Relaxed structures from a DFT study of CH3NC(CH3)NC adsorbed on Al/Ni-terminated NiAl(110)

They can include metastable forms and reference structures, such as a clean host or a free molecule. Learned potentials proposed many of the starting structures, and made any amorphous part.

A slab (Al32C4H6N2Ni32), relaxed in rev-vdW-DF2 with the first 32 atoms held:
76
Lattice="9.9787 0 0 -3.3262 9.408 0 0 0 25" pbc="T T F"
Ni 0 0 6
Al 2.495 0 6
Ni 4.989 0 6
Al 7.484 0 6
Al -0.832 2.352 6
Ni 1.663 2.352 6
Al 4.158 2.352 6
Ni 6.652 2.352 6
Ni -1.663 4.704 6
Al 0.832 4.704 6
Ni 3.326 4.704 6
Al 5.821 4.704 6
Al -2.495 7.056 6
Ni 0 7.056 6
Al 2.495 7.056 6
Ni 4.989 7.056 6
Al 0.832 1.176 8.037
Ni 3.326 1.176 8.037
Al 5.821 1.176 8.037
Ni 8.316 1.176 8.037
Ni 0 3.528 8.037
Al 2.495 3.528 8.037
Ni 4.989 3.528 8.037
Al 7.484 3.528 8.037
Al -0.832 5.88 8.037
Ni 1.663 5.88 8.037
Al 4.158 5.88 8.037
Ni 6.653 5.88 8.037
Ni -1.663 8.232 8.037
Al 0.832 8.232 8.037
Ni 3.326 8.232 8.037
Al 5.821 8.232 8.037
Al -0.83 2.351 10.049
Ni 1.669 2.356 10.036
Al 4.153 2.357 10.038
Ni 6.651 2.357 10.018
Al 0.827 4.697 10.049
Al 5.811 4.711 10.049
Ni 8.31 4.704 10.018
Al 2.49 7.059 10.044
Al 7.478 7.059 10.039
Ni 6.651 9.401 10.037
Al 2.489 0.004 10.052
Al 7.489 0.006 10.051
Ni 3.329 4.743 10.087
Ni 4.953 7.04 10.087
Ni 0.017 7.062 10.059
Ni 1.663 9.39 10.059
Ni 4.993 3.521 11.947
Ni 6.659 5.878 11.948
Ni 3.323 1.206 11.971
Ni 8.324 1.192 11.972
Ni -0.013 3.515 11.972
Ni 1.65 5.882 12.036
Ni -1.693 8.226 11.971
Ni 3.32 8.241 12.04
Al 5.824 1.2 12.142
Al 7.487 3.526 12.143
Al -0.854 5.869 12.142
Al 0.827 1.179 12.164
Al 2.489 3.541 12.16
Al 5.807 8.232 12.161
Al 0.753 8.287 12.171
Al 4.226 5.83 12.568
C 2.294 7.196 13.269
N 4.261 5.786 14.519
H 5.966 4.575 14.551
N 2.38 7.123 14.567
C 3.324 6.443 15.219
C 5.279 5.048 15.264
H 4.832 4.253 15.884
H 5.868 5.714 15.916
C 3.287 6.444 16.715
H 3.185 5.421 17.11
H 4.215 6.86 17.136
H 2.438 7.045 17.056

A slab (Al32C4H6N2Ni32), relaxed in rev-vdW-DF2 with the first 32 atoms held:
76
Lattice="9.9787 0 0 -3.3262 9.408 0 0 0 25" pbc="T T F"
Ni 0 0 6
Al 2.495 0 6
Ni 4.989 0 6
Al 7.484 0 6
Al -0.832 2.352 6
Ni 1.663 2.352 6
Al 4.158 2.352 6
Ni 6.652 2.352 6
Ni -1.663 4.704 6
Al 0.832 4.704 6
Ni 3.326 4.704 6
Al 5.821 4.704 6
Al -2.495 7.056 6
Ni 0 7.056 6
Al 2.495 7.056 6
Ni 4.989 7.056 6
Al 0.832 1.176 8.037
Ni 3.326 1.176 8.037
Al 5.821 1.176 8.037
Ni 8.316 1.176 8.037
Ni 0 3.528 8.037
Al 2.495 3.528 8.037
Ni 4.989 3.528 8.037
Al 7.484 3.528 8.037
Al -0.832 5.88 8.037
Ni 1.663 5.88 8.037
Al 4.158 5.88 8.037
Ni 6.653 5.88 8.037
Ni -1.663 8.232 8.037
Al 0.832 8.232 8.037
Ni 3.326 8.232 8.037
Al 5.821 8.232 8.037
Al 2.484 -0.001 10.047
Al 4.163 2.345 10.027
Al -0.81 2.387 10.014
Ni 1.694 2.36 10.008
Al 0.834 4.713 10.034
Ni 3.33 4.692 10.017
Al 2.484 7.034 10.023
Al -2.496 7.068 10.038
Ni -0.011 7.063 10.03
Ni 6.664 2.341 10.119
Al 5.824 4.701 10.051
Ni 8.298 4.717 10.055
Ni 4.991 7.068 10.076
Ni 1.664 9.401 10.052
Al 4.139 9.388 10.114
Ni 6.613 9.399 10.089
Ni 8.516 1.289 11.94
Ni 4.97 3.514 11.938
Ni 3.331 1.174 11.967
Ni 0.031 3.571 11.952
Ni 1.654 5.86 11.968
Ni 6.655 5.907 11.961
Ni -1.659 8.224 11.979
Al 0.916 1.206 12.138
Ni 3.181 8.034 12.076
Al 5.738 1.181 12.156
Al 2.499 3.527 12.169
Al 4.168 5.805 12.155
Al -0.829 5.887 12.166
Al 0.781 8.214 12.183
Al 7.475 3.606 12.338
Al 5.886 8.196 12.268
C 4.333 9.188 13.033
N 7.202 1.005 13.476
N 7.515 3.102 14.296
C 7.594 1.817 14.53
H 7.281 5.045 15.002
C 7.668 4.082 15.364
H 8.611 0.275 15.548
H -1.248 4.221 15.624
C 8.003 1.159 15.8
H 7.117 0.794 16.346
H 7.108 3.794 16.267
H 8.573 1.831 16.451

A slab (Al32C4H6N2Ni32), relaxed in rev-vdW-DF2 with the first 32 atoms held:
76
Lattice="9.9787 0 0 -3.3262 9.408 0 0 0 25" pbc="T T F"
Ni 0 0 6
Al 2.495 0 6
Ni 4.989 0 6
Al 7.484 0 6
Al -0.832 2.352 6
Ni 1.663 2.352 6
Al 4.158 2.352 6
Ni 6.652 2.352 6
Ni -1.663 4.704 6
Al 0.832 4.704 6
Ni 3.326 4.704 6
Al 5.821 4.704 6
Al -2.495 7.056 6
Ni 0 7.056 6
Al 2.495 7.056 6
Ni 4.989 7.056 6
Al 0.832 1.176 8.037
Ni 3.326 1.176 8.037
Al 5.821 1.176 8.037
Ni 8.316 1.176 8.037
Ni 0 3.528 8.037
Al 2.495 3.528 8.037
Ni 4.989 3.528 8.037
Al 7.484 3.528 8.037
Al -0.832 5.88 8.037
Ni 1.663 5.88 8.037
Al 4.158 5.88 8.037
Ni 6.653 5.88 8.037
Ni -1.663 8.232 8.037
Al 0.832 8.232 8.037
Ni 3.326 8.232 8.037
Al 5.821 8.232 8.037
Al 2.5 0.012 10.04
Al 7.48 0.002 10.043
Ni 1.652 2.361 10.009
Al 4.155 2.354 10.039
Ni 6.658 2.352 10.025
Al 9.136 2.356 10.038
Al 0.815 4.715 10.044
Ni 3.314 4.711 10.009
Al 5.812 4.694 10.04
Al 2.487 7.065 10.038
Ni 1.664 9.403 10.025
Ni -1.663 4.749 10.099
Ni -0.042 7.041 10.099
Ni 5.004 7.062 10.055
Al 7.48 7.059 10.103
Ni 6.652 9.392 10.055
Ni -0.014 3.531 11.938
Ni 1.655 5.892 11.938
Ni 3.334 1.21 11.966
Ni 8.306 1.186 11.967
Ni 4.959 3.509 11.966
Ni 3.314 8.237 11.967
Al 2.483 3.536 12.132
Ni 6.527 5.755 12.084
Al 5.775 8.264 12.144
Ni -1.587 8.391 12.085
Al 0.822 1.24 12.155
Al 5.813 1.181 12.161
Al 7.469 3.506 12.168
Al 4.093 5.867 12.155
Al 0.848 8.253 12.168
Al -0.814 5.867 12.492
C 7.314 7.176 13.13
N -0.727 5.799 14.437
H 0.976 4.588 14.491
N 7.37 7.133 14.452
C -1.67 6.465 15.12
C 0.289 5.074 15.195
H -0.158 4.292 15.829
H 0.88 5.752 15.833
C -1.717 6.491 16.617
H 7.409 7.095 16.941
H -1.817 5.474 17.027
H -0.792 6.917 17.035

A slab (Al32C4H6N2Ni32), relaxed in rev-vdW-DF2 with the first 32 atoms held:
76
Lattice="9.9787 0 0 -3.3262 9.408 0 0 0 25" pbc="T T F"
Ni 0 0 6
Al 2.495 0 6
Ni 4.989 0 6
Al 7.484 0 6
Al -0.832 2.352 6
Ni 1.663 2.352 6
Al 4.158 2.352 6
Ni 6.652 2.352 6
Ni -1.663 4.704 6
Al 0.832 4.704 6
Ni 3.326 4.704 6
Al 5.821 4.704 6
Al -2.495 7.056 6
Ni 0 7.056 6
Al 2.495 7.056 6
Ni 4.989 7.056 6
Al 0.832 1.176 8.037
Ni 3.326 1.176 8.037
Al 5.821 1.176 8.037
Ni 8.316 1.176 8.037
Ni 0 3.528 8.037
Al 2.495 3.528 8.037
Ni 4.989 3.528 8.037
Al 7.484 3.528 8.037
Al -0.832 5.88 8.037
Ni 1.663 5.88 8.037
Al 4.158 5.88 8.037
Ni 6.653 5.88 8.037
Ni -1.663 8.232 8.037
Al 0.832 8.232 8.037
Ni 3.326 8.232 8.037
Al 5.821 8.232 8.037
Ni 0.01 0.017 10.029
Al 2.506 0.018 10.021
Al 7.483 0.015 10.035
Ni 1.66 2.345 10.032
Ni 6.629 2.359 10.041
Al 9.125 2.377 10.05
Al 0.829 4.71 10.042
Ni 3.321 4.673 10.043
Al 2.507 7.035 10.043
Ni 4.989 7.066 10.033
Al 7.474 7.059 10.05
Ni 1.65 9.392 10.033
Al 4.133 2.322 10.116
Ni -1.657 4.743 10.067
Al 5.814 4.711 10.064
Ni -0.023 7.06 10.09
Ni 3.384 8.255 11.948
Ni 8.256 1.212 11.972
Ni 4.982 3.543 11.992
Ni -0.037 3.615 11.969
Ni 1.652 5.827 11.965
Ni 6.66 5.915 11.981
Ni -1.747 8.358 11.953
Al 0.705 1.282 12.139
Al 7.457 3.567 12.15
Al 0.998 8.165 12.091
Ni 3.173 0.996 12.192
Al 5.781 1.186 12.153
Al 2.484 3.487 12.173
Al 4.155 5.883 12.151
Al 5.803 8.263 12.157
Al -0.833 6.004 12.518
C -0.565 8.847 13.331
N -0.751 6.22 14.474
H -0.64 4.122 14.551
N -0.594 8.56 14.588
C -0.759 4.969 15.243
C -0.723 7.36 15.175
H -1.707 4.833 15.789
H 0.075 4.931 15.961
C -0.798 7.369 16.674
H -1.684 6.823 17.032
H -0.841 8.405 17.025
H 0.083 6.881 17.121

A slab (Al32C4H6N2Ni32), relaxed in rev-vdW-DF2 with the first 32 atoms held:
76
Lattice="9.9787 0 0 -3.3262 9.408 0 0 0 25" pbc="T T F"
Ni 0 0 6
Al 2.495 0 6
Ni 4.989 0 6
Al 7.484 0 6
Al -0.832 2.352 6
Ni 1.663 2.352 6
Al 4.158 2.352 6
Ni 6.652 2.352 6
Ni -1.663 4.704 6
Al 0.832 4.704 6
Ni 3.326 4.704 6
Al 5.821 4.704 6
Al -2.495 7.056 6
Ni 0 7.056 6
Al 2.495 7.056 6
Ni 4.989 7.056 6
Al 0.832 1.176 8.037
Ni 3.326 1.176 8.037
Al 5.821 1.176 8.037
Ni 8.316 1.176 8.037
Ni 0 3.528 8.037
Al 2.495 3.528 8.037
Ni 4.989 3.528 8.037
Al 7.484 3.528 8.037
Al -0.832 5.88 8.037
Ni 1.663 5.88 8.037
Al 4.158 5.88 8.037
Ni 6.653 5.88 8.037
Ni -1.663 8.232 8.037
Al 0.832 8.232 8.037
Ni 3.326 8.232 8.037
Al 5.821 8.232 8.037
Al 7.498 0.021 10.022
Al 9.143 2.347 10.026
Ni 1.671 2.353 10.017
Ni 6.639 2.363 10.019
Ni -1.666 4.712 10.017
Al 5.812 4.709 10.039
Ni -3.312 9.399 10.019
Al -0.824 9.402 10.039
Al 4.158 2.346 10.057
Al 0.846 4.725 10.139
Ni 3.317 4.727 10.066
Al 2.487 7.045 10.098
Ni 4.95 7.047 10.067
Ni 0.024 7.055 10.066
Al 7.478 7.055 10.057
Ni 1.667 9.368 10.067
Ni 3.339 1.123 11.979
Ni 8.33 1.198 11.964
Ni -0.068 3.433 11.963
Ni 4.978 3.566 11.974
Ni 6.597 5.875 11.979
Ni -1.625 8.235 11.974
Al 2.512 3.433 12.136
Al -0.928 5.865 12.136
Ni 3.452 8.411 12.052
Al 0.84 1.15 12.162
Al 5.818 1.236 12.17
Al 7.456 3.528 12.162
Al 4.102 5.903 12.17
Al 0.87 8.188 12.169
Al 5.877 8.25 12.17
Ni 1.449 5.577 12.509
C 2.525 7.102 13.143
H 0.038 3.584 14.398
N 1.249 5.297 14.418
N 2.57 7.171 14.484
C 0.516 4.255 15.128
C 1.9 6.224 15.141
H 1.186 3.646 15.759
H -0.277 4.68 15.767
C 1.899 6.23 16.64
H 2.321 5.296 17.043
H 0.876 6.321 17.037
H 2.496 7.075 16.996
